Relaxed structures from a DFT study of an O vacancy near the interface of monoclinic HfO2(001) on amorphous SiO2

They can include metastable forms and reference structures, such as a clean host or a free molecule. Learned potentials proposed many of the starting structures, and made any amorphous part.

A periodic cell (Hf100O355Si78, charge +2), relaxed in HSE06:
533
Lattice="11.5873 11.5557 0 -11.3424 11.5557 0 0 0 26.6217" pbc="T T T"
O 0.555 4.088 0.029
O 3.397 11.343 0.042
O 0.618 15.661 0.036
O -0.956 1.829 0.107
O -3.511 8.818 0.117
O 7.914 8.849 0.083
O -8.008 11.308 0.088
O -0.874 13.413 0.098
O 2.994 20.197 0.099
O 1.222 6.683 0.152
O 1.278 18.304 0.207
O -5.226 15.705 0.301
O 6.263 15.678 0.307
O 2.896 8.507 0.532
O 0.604 9.337 0.508
O -8.546 13.836 0.49
O 2.869 13.864 0.504
O -1.741 16.863 0.521
O 0.7 20.87 0.497
O -1.795 5.298 0.554
O 5.499 7.009 0.603
Hf -5.77 11.376 0.649
Hf 5.712 11.425 0.62
O -3.884 11.801 0.635
O 7.581 11.833 0.591
Hf 3.635 6.545 0.664
O -6.028 6.989 0.774
Hf -1.48 9.011 0.991
Hf 3.642 18.331 0.957
Hf -1.356 20.579 0.952
Hf 0.797 2.244 1.208
Hf -3.722 4.478 1.232
Hf 0.867 13.866 1.197
Hf -3.616 16.044 1.237
Hf -2.22 12.344 1.412
Hf 9.255 12.351 1.398
Hf -6.611 14.673 1.378
Hf 4.825 14.737 1.391
Hf 2.305 10.3 1.512
Hf 0.144 5.606 1.582
Hf 6.801 7.994 1.627
Hf -9.062 10.098 1.554
Hf 0.226 17.176 1.576
O 3.608 4.838 1.686
Hf -4.666 7.981 1.67
O -10.141 11.883 1.772
O 1.243 11.926 1.766
O -3.046 14.245 1.802
O 8.432 14.243 1.808
O 3.72 16.442 1.759
O -5.632 9.717 1.871
O 5.834 9.743 1.88
O -0.732 18.93 2.006
O -0.774 7.386 2.053
O 5.524 12.948 2.345
O -1.314 10.683 2.428
O 10.127 10.698 2.395
O -5.872 12.975 2.361
O 0.922 3.827 2.519
O -3.722 6.151 2.458
O 0.999 15.364 2.533
O -3.652 17.741 2.455
O -8.186 8.355 2.571
O -0.626 1.77 2.731
O -2.853 8.659 2.711
O 8.576 8.677 2.704
O 1.811 6.383 2.776
O 3.791 10.823 2.808
O -7.621 10.955 2.795
O -0.528 13.311 2.751
O -5.049 15.563 2.817
O 6.413 15.552 2.819
O 1.792 17.835 2.809
O -1.112 5.139 3.233
O 1.356 9.655 3.226
O -7.806 14.404 3.212
O 3.638 14.395 3.226
O -1.045 16.689 3.223
O -3.184 12.115 3.291
O 8.252 12.109 3.26
O 1.364 21.301 3.266
O 5.703 7.553 3.352
O -5.569 7.58 3.496
Hf 2.623 4.618 3.675
Hf -2.025 6.952 3.708
Hf -11.111 11.574 3.651
Hf 0.291 11.573 3.692
Hf -4.195 13.845 3.688
Hf 7.279 13.849 3.696
Hf 2.727 16.179 3.694
Hf -1.86 18.543 3.711
Hf -6.637 9.346 3.75
Hf 4.971 9.408 3.793
Hf -7.371 12.603 4.037
Hf 4.077 12.605 4.033
Hf -2.815 10.293 4.114
Hf 8.714 10.313 4.092
Hf 1.884 19.494 4.131
Hf -0.604 3.364 4.163
Hf -5.17 5.677 4.18
Hf 1.587 7.884 4.239
Hf -0.506 14.934 4.156
Hf -5.04 17.24 4.155
O 2.049 12.304 4.397
O -9.402 12.352 4.412
O -2.61 3.042 4.506
O 4.312 5.362 4.47
O -4.819 10.043 4.45
O 6.699 10.009 4.487
O -2.499 14.6 4.508
O 4.43 16.939 4.473
O -0.126 19.121 4.56
O -0.32 7.494 4.662
O 3.551 8.311 4.929
O 10.56 10.571 5.038
O -5.476 12.885 5.035
O 5.978 12.877 5.018
O 1.312 3.656 5.081
O -3.263 5.928 5.114
O -0.912 10.53 5.057
O 1.413 15.182 5.088
O -3.148 17.506 5.101
O -7.827 8.253 5.159
O -0.306 1.486 5.333
O -0.197 13.005 5.324
O 2.049 6.084 5.415
O -2.552 8.393 5.377
O -7.086 10.727 5.35
O 4.426 10.737 5.367
O 6.727 15.334 5.384
O -4.748 15.365 5.378
O 2.178 17.628 5.403
O -2.387 19.959 5.36
O -3.183 11.287 5.929
O 8.292 11.334 5.896
O -7.746 13.616 5.893
O 3.709 13.592 5.878
O 1.483 20.527 5.916
O -0.971 4.386 5.959
O -5.525 6.581 6.046
O 5.931 6.68 5.966
O 1.308 8.949 5.978
O -0.855 15.947 5.951
Hf 1.597 1.745 6.29
Hf -5.191 10.963 6.305
Hf 6.307 10.993 6.337
Hf 1.705 13.301 6.286
Hf -0.488 20.178 6.349
Hf -2.989 4.059 6.362
Hf 3.927 6.344 6.354
Hf -0.691 8.621 6.416
Hf -2.872 15.62 6.351
Hf 4.032 17.917 6.381
Hf 3.086 9.675 6.707
Hf -1.453 11.982 6.737
Hf 10.032 11.989 6.72
Hf -6.026 14.315 6.718
Hf 5.429 14.319 6.719
Hf 0.754 5.069 6.813
Hf -3.8 7.343 6.804
Hf -8.363 9.659 6.752
Hf 0.888 16.624 6.795
Hf -3.649 18.917 6.786
O 2.128 11.447 7.028
O -9.331 11.452 7.036
O 4.382 4.561 7.138
O -4.766 9.124 7.102
O 6.735 9.152 7.103
O -2.379 13.796 7.128
O 9.096 13.804 7.141
O 4.477 16.089 7.133
O -0.028 18.415 7.233
O -0.156 6.863 7.275
O -0.471 21.839 7.637
O 1.644 3.364 7.703
O 3.998 7.985 7.653
O -0.604 10.281 7.669
O -5.142 12.61 7.652
O 6.328 12.621 7.656
O 1.766 14.906 7.701
O -2.902 5.658 7.773
O -7.472 7.958 7.766
O -2.784 17.221 7.753
O 0.102 1.293 7.947
O -6.685 10.521 7.933
O 4.779 10.529 7.926
O 0.224 12.842 7.944
O 2.453 5.924 8.033
O -2.13 8.196 8.043
O -4.326 15.184 7.985
O 7.135 15.181 7.994
O 2.564 17.469 8.034
O -1.995 19.748 8.023
O 2.037 9.32 8.504
O -2.526 11.644 8.526
O 8.93 11.636 8.504
O -7.07 13.998 8.522
O 4.39 13.988 8.524
O 2.125 20.86 8.504
O -0.318 4.707 8.625
O 6.631 7.029 8.632
O -0.192 16.264 8.61
O -4.81 7.036 8.681
Hf 5.653 8.817 8.926
Hf -10.38 11.116 8.879
Hf 1.088 11.115 8.89
Hf -3.442 13.436 8.911
Hf 8.033 13.434 8.915
Hf 3.318 4.216 8.98
Hf -5.808 8.812 8.953
Hf 3.442 15.767 8.98
Hf -1.245 6.51 9.096
Hf -1.115 18.071 9.071
Hf -6.65 12.162 9.289
Hf 4.813 12.159 9.293
Hf 0.152 2.892 9.386
Hf 2.468 7.561 9.45
Hf -2.096 9.838 9.391
Hf 9.368 9.832 9.36
Hf 0.275 14.453 9.382
Hf -4.253 16.771 9.437
Hf -4.373 5.207 9.454
Hf 2.608 19.112 9.463
O -4.082 9.538 9.736
O 7.377 9.524 9.724
O -8.643 11.821 9.66
O 2.819 11.829 9.661
O -1.832 2.434 9.877
O 0.523 7.094 9.941
O -1.711 13.998 9.862
O -6.253 16.443 9.857
O 5.212 16.447 9.862
O 0.646 18.654 9.922
O -0.205 10.141 10.213
O 6.701 12.406 10.25
O -0.095 21.697 10.193
O 2.016 3.188 10.297
O 4.406 7.743 10.336
O -4.761 12.405 10.251
O 2.14 14.742 10.301
O -2.505 5.375 10.406
O -7.042 7.743 10.389
O -2.384 16.934 10.38
O 0.461 0.995 10.546
O -6.333 10.236 10.516
O 5.129 10.233 10.505
O 7.458 14.85 10.537
O -4.012 14.854 10.525
O 2.832 5.606 10.635
O 0.582 12.554 10.556
O 2.954 17.164 10.634
O -1.773 7.922 10.734
O -1.652 19.473 10.719
O 2.102 8.826 11.106
O -2.498 10.952 11.148
O 8.961 10.952 11.126
O -7.033 13.191 11.055
O 4.431 13.183 11.064
O 2.23 20.388 11.105
O -0.094 15.427 11.248
O -0.216 3.867 11.257
O -4.753 6.118 11.52
Hf -9.029 12.771 11.53
Hf 2.436 12.775 11.537
O -4.633 17.687 11.488
Hf -2.25 3.622 11.606
Hf 4.705 5.916 11.626
Hf -4.41 10.459 11.617
Hf 7.055 10.457 11.603
Hf -2.131 15.182 11.586
Hf 4.827 17.478 11.638
Hf 0.113 8.246 11.734
Hf 0.234 19.8 11.715
Hf 10.749 11.532 11.833
Hf -5.22 13.757 11.797
Hf 6.245 13.755 11.802
Hf -7.615 9.468 11.905
Hf 3.848 9.469 11.89
Hf -0.708 11.533 11.853
Hf 1.549 4.596 12.039
Hf 1.671 16.154 12.039
O -8.445 11.143 12.333
O 3.004 11.136 12.327
Hf -3.059 7.031 12.413
O -3.947 8.758 12.383
O 7.519 8.761 12.373
Hf -2.935 18.59 12.387
O -6.334 15.421 12.488
O 5.127 15.415 12.489
O 1.467 6.87 12.589
O 1.584 18.425 12.575
O -0.464 9.831 12.723
O -0.337 21.387 12.699
O 2.541 2.895 12.839
O -1.712 13.21 12.793
O 9.751 13.205 12.791
O -4.141 12.231 12.877
O 7.323 12.225 12.874
O 2.661 14.451 12.851
O -7.459 7.698 12.99
O 4.017 7.687 12.959
O -3.732 14.629 13.033
O 7.73 14.621 13.045
O -2.116 4.933 13.108
O -6.013 10.514 13.089
O 5.445 10.515 13.075
O -10.653 12.206 13.145
O -2.001 16.502 13.076
O -0.981 7.057 13.172
O 0.801 12.198 13.176
O -0.862 18.622 13.166
O 3.29 5.379 13.273
O 3.403 16.942 13.273
Si -7.35 14.671 13.543
Si 2.733 6.875 13.59
O -6.561 13.163 13.581
O 4.895 13.157 13.596
Si -3.099 13.266 13.646
Si 8.366 13.254 13.648
Si 4.117 14.669 13.55
O 0.581 16.331 13.647
Si 2.838 18.436 13.594
O 0.469 4.769 13.654
Si -0.768 17.135 13.938
Si -0.877 5.575 13.954
Si -6.31 11.622 14.236
Si 5.155 11.61 14.236
O 1.609 9.819 14.274
O 1.725 21.382 14.263
O -3.367 6.93 14.385
O -3.262 18.477 14.357
Si -10.639 11.286 14.467
Si 0.827 11.273 14.495
O 10.784 11.018 15.048
O 2.355 7.411 15.065
O -0.661 10.99 15.119
O 3.926 11.048 15.073
O -7.551 11.075 15.066
O -7.461 15.043 15.063
O 4.03 15.083 15.061
O 2.432 18.97 15.064
O -3.146 13.246 15.266
O 8.327 13.228 15.266
O -5.211 11.828 15.386
O 6.263 11.809 15.379
Si 1.639 8.79 15.539
O 8.977 9.096 15.547
O -0.941 16.928 15.534
Si 1.744 20.364 15.538
O -1.021 5.39 15.557
O -2.48 9.089 15.617
O -9.836 11.968 15.718
O 1.65 11.963 15.728
Si -3.217 7.64 15.809
Si -3.105 19.21 15.767
O 0.095 8.595 15.941
O 0.201 20.207 15.961
Si -0.985 21.327 16.007
Si -1.076 9.726 16.06
Si 7.019 12.939 16.235
Si -4.45 12.957 16.239
Si -8.565 11.14 16.303
Si 2.912 11.124 16.312
O -4.682 7.817 16.438
O 6.773 7.859 16.392
O -5.336 14.314 16.44
O 6.133 14.294 16.434
Si -6.737 15.148 16.491
Si 4.745 15.143 16.496
O 4.737 5.18 16.737
O -9 9.609 16.675
O 2.464 9.597 16.686
O 4.922 16.714 16.794
O -2.42 6.858 17.01
O -2.309 18.435 16.976
Si -1.179 5.833 17.104
Si -1.083 17.392 17.076
O 10.232 10.326 17.499
O -7.788 14.54 17.541
O 3.668 14.523 17.514
O 0.169 6.563 17.622
O -1.136 10.209 17.584
O -7.925 11.894 17.563
O 3.556 11.876 17.571
O 0.286 18.103 17.561
O -6.875 7.714 17.668
O 4.601 7.715 17.677
O -4.122 12.336 17.693
O 7.34 12.328 17.692
Si -5.363 8.311 17.797
Si 6.116 8.308 17.779
Si 4.215 6.155 17.925
O -5.096 9.893 17.851
O 6.358 9.889 17.885
Si 4.341 17.71 17.938
O 2.76 17.552 18.109
O -1.411 4.653 18.232
O 2.644 6.03 18.184
O -1.316 16.229 18.223
Si 3.225 13.247 18.377
Si -8.241 13.256 18.389
O 1.531 1.726 18.721
Si -4.396 11.074 18.704
Si 7.06 11.082 18.718
O 1.654 13.26 18.712
Si 1.215 6.37 18.831
Si 1.34 17.911 18.762
O 6.726 7.654 19.145
Si -1.356 10.554 19.131
Si 10.086 10.588 19.07
O 5.042 5.62 19.205
O -4.803 7.707 19.208
O 5.106 17.231 19.277
O -2.961 10.691 19.369
O 8.494 10.707 19.384
O 10.902 11.923 19.44
O -0.56 11.913 19.457
O 1.461 19.255 19.628
Si -0.728 4.361 19.705
O 1.311 7.701 19.724
O -7.328 13.268 19.704
O 4.134 13.29 19.693
Si -0.605 15.922 19.682
O 0.806 16.715 19.706
O 0.681 5.157 19.754
Si 0.412 1.462 19.863
O -5.492 11.354 19.854
O 5.976 11.385 19.871
Si 0.536 13.017 19.859
O -0.576 20.936 19.91
O -0.429 2.818 20.028
Si 6.208 6.39 19.999
O -0.307 14.375 19.99
Si -5.313 6.444 20.073
O -0.698 9.402 20.074
O -4.072 5.465 20.344
O -3.913 16.953 20.296
O -9.625 10.105 20.456
O 1.855 10.112 20.526
Si 0.863 20.461 20.488
Si 0.758 8.912 20.607
Si -6.491 12.304 20.681
Si 4.977 12.347 20.683
O -1.656 4.857 20.939
O -1.503 16.412 20.942
O -10.129 12.538 21.211
O 1.337 12.56 21.218
O 5.513 6.791 21.42
O -5.984 6.828 21.508
O -5.457 13.206 21.523
O 5.994 13.271 21.515
Si -2.98 16.528 21.542
Si -3.12 5.008 21.562
Si -9.242 11.216 21.582
Si 2.243 11.258 21.613
O -7.636 11.516 21.551
O 3.843 11.563 21.567
O -6.028 15.703 21.929
O 5.35 15.749 21.991
O 0.674 20.026 22.044
O -3.53 15.096 22.14
O 0.664 8.486 22.181
O 7.884 15.15 22.159
Si -5.031 14.503 22.352
Si 6.384 14.561 22.371
Si 5.064 5.652 22.467
Si 5.164 17.251 22.573
O -3.144 6.165 22.724
O -3.069 17.704 22.682
O 3.525 5.692 22.902
O -9.731 10.591 23.021
O 1.799 10.664 23.082
O 3.671 17.384 23.114
Si 0.879 20.878 23.397
Si 0.894 9.368 23.516
O -5.396 17.401 23.812
O -5.456 5.806 23.869
O -5.255 14.01 23.893
O 6.178 14.042 23.905
Si -4.062 6.57 24.006
Si -3.983 18.14 23.959
O -0.553 21.359 23.956
O -0.543 9.795 24.101
O 7.103 8.152 24.224
O 1.666 4.636 24.27
O -4.337 8.132 24.266
O -1.218 12.234 24.34
O 10.249 12.244 24.329
O -0.263 2.973 24.418
Si 3.191 5.078 24.357
O -0.151 14.557 24.404
O 1.814 16.23 24.357
O -3.105 10.334 24.492
O 8.281 10.394 24.47
O -7.798 12.934 24.571
O 3.63 13.021 24.558
Si 3.324 16.736 24.559
O 1.461 19.953 24.59
O 1.586 8.53 24.738
O -0.66 17.07 24.748
O -0.76 5.498 24.761
Si -1.603 10.738 24.84
Si 9.805 10.752 24.786
O -7.232 15.392 24.841
Si -6.526 13.944 24.86
Si 4.918 14.004 24.883
Si 0.316 4.343 25.043
O 4.248 15.456 24.952
Si 0.426 15.929 25.041
Si -0.375 1.597 25.202
Si -0.282 13.186 25.195
O -3.318 6.008 25.347
Si -4.153 9.38 25.285
Si 7.266 9.4 25.253
O -3.237 17.57 25.289
O 3.458 6.211 25.441
O -5.475 10.187 25.69
O 5.935 10.191 25.679
O -10.209 12.632 25.665
O 1.224 12.664 25.659
O 3.537 17.774 25.719
Si -1.772 6.2 25.795
Si -1.7 17.766 25.763
Si 2.856 12.694 25.939
Si -8.573 12.625 25.962
O -1.242 19.27 26.01
O -1.299 7.698 26.053
Si 1.501 19.779 26.184
Si 1.443 8.21 26.31
O -6.122 13.363 26.344
O 9.954 10.764 26.41
O 5.298 13.371 26.354
O -1.49 10.771 26.466
